Relaxed structures: Pm-3m AuZn(110) on Fm-3m RbCl(100)

3 cells of AuZn(110) on 2 of RbCl(100), with [1-10] along [011]; the film is strained by +4.4% and −1.6% in the plane and −0.2% along its normal. The learned potential PET-MAD placed the film on the substrate, for up to three pairs of terminations. DFT then relaxed up to 6 Å on each side of the interface, with the rest of the substrate held and the rest of the film rigid, and the same atoms of each slab alone.

The interface (18 Au, 12 Cl, 12 Rb and 18 Zn atoms), relaxed in r2SCAN+rVV10:
60
Lattice="4.634 0 0 0 9.268 0 0 0 44.8" pbc="T T F"
Cl 4.629 0.005 7.069
Rb 2.314 2.321 7.072
Cl 4.629 4.639 7.069
Rb 2.314 6.955 7.072
Rb 0.008 0.008 10.329
Cl 2.32 2.325 10.32
Rb 0.008 4.642 10.329
Cl 2.32 6.959 10.32
Cl 0 0 13.615
Rb 2.317 2.317 13.615
Cl 0 4.634 13.615
Rb 2.317 6.951 13.615
Rb 0 0 16.891
Cl 2.317 2.317 16.891
Rb 0 4.634 16.891
Cl 2.317 6.951 16.891
Rb 2.317 2.34 20.096
Cl 0 4.698 20.18
Rb 2.317 6.973 20.231
Cl 0 9.249 20.181
Cl 2.314 2.362 23.222
Rb 4.632 0.142 23.471
Rb 4.632 4.583 23.476
Cl 2.312 7 23.897
Zn 2.303 7.03 26.426
Zn 2.316 0.963 26.691
Au 0.003 2.389 26.723
Zn 2.316 3.813 26.7
Au 4.616 5.452 26.826
Au 4.618 8.599 26.821
Au 2.334 5.514 28.761
Au 2.337 8.541 28.766
Zn 0.062 0.898 28.938
Zn 0.062 3.881 28.936
Zn 0.007 7.027 28.922
Au 2.402 2.386 28.995
Zn 2.829 7.023 31.024
Zn 2.824 0.784 31.061
Zn 2.823 3.997 31.057
Au 0.51 5.487 31.071
Au 0.51 8.561 31.074
Au 0.454 2.391 31.154
Zn 0.211 0.846 33.26
Au 2.528 2.39 33.26
Zn 0.211 3.935 33.26
Au 2.528 5.48 33.26
Zn 0.211 7.024 33.26
Au 2.528 8.569 33.26
Au 0.211 2.391 35.431
Au 0.211 5.481 35.431
Au 0.211 8.57 35.431
Zn 2.527 0.845 35.469
Zn 2.527 3.935 35.469
Zn 2.527 7.024 35.469
Au 2.524 2.388 37.644
Au 2.524 5.478 37.644
Au 2.524 8.567 37.644
Zn 0.207 0.845 37.703
Zn 0.207 3.934 37.703
Zn 0.207 7.024 37.703

The strained slab of Pm-3m AuZn(110) alone (18 Au and 18 Zn atoms), relaxed in r2SCAN+rVV10:
36
Lattice="4.634 0 0 0 9.268 0 0 0 25.6" pbc="T T F"
Zn 2.49 0.842 7.297
Au 0.17 2.383 7.317
Zn 2.474 3.921 7.299
Au 0.15 5.471 7.323
Zn 2.482 7.03 7.304
Au 0.181 8.569 7.318
Zn 0.284 0.841 9.462
Au 2.598 2.384 9.547
Zn 0.275 3.927 9.461
Au 2.587 5.474 9.534
Zn 0.277 7.021 9.457
Au 2.604 8.569 9.549
Zn 2.822 0.842 11.726
Au 0.473 2.385 11.684
Zn 2.822 3.934 11.72
Au 0.477 5.474 11.679
Zn 2.825 7.016 11.72
Au 0.476 8.561 11.681
Zn 0.156 0.842 13.89
Au 2.473 2.386 13.89
Zn 0.156 3.931 13.89
Au 2.473 5.476 13.89
Zn 0.156 7.02 13.89
Au 2.473 8.565 13.89
Zn 2.472 0.841 16.099
Au 0.156 2.387 16.061
Zn 2.472 3.93 16.099
Au 0.156 5.476 16.061
Zn 2.472 7.02 16.099
Au 0.156 8.566 16.061
Zn 0.151 0.841 18.333
Au 2.469 2.384 18.273
Zn 0.151 3.93 18.333
Au 2.469 5.473 18.273
Zn 0.151 7.019 18.333
Au 2.469 8.563 18.273
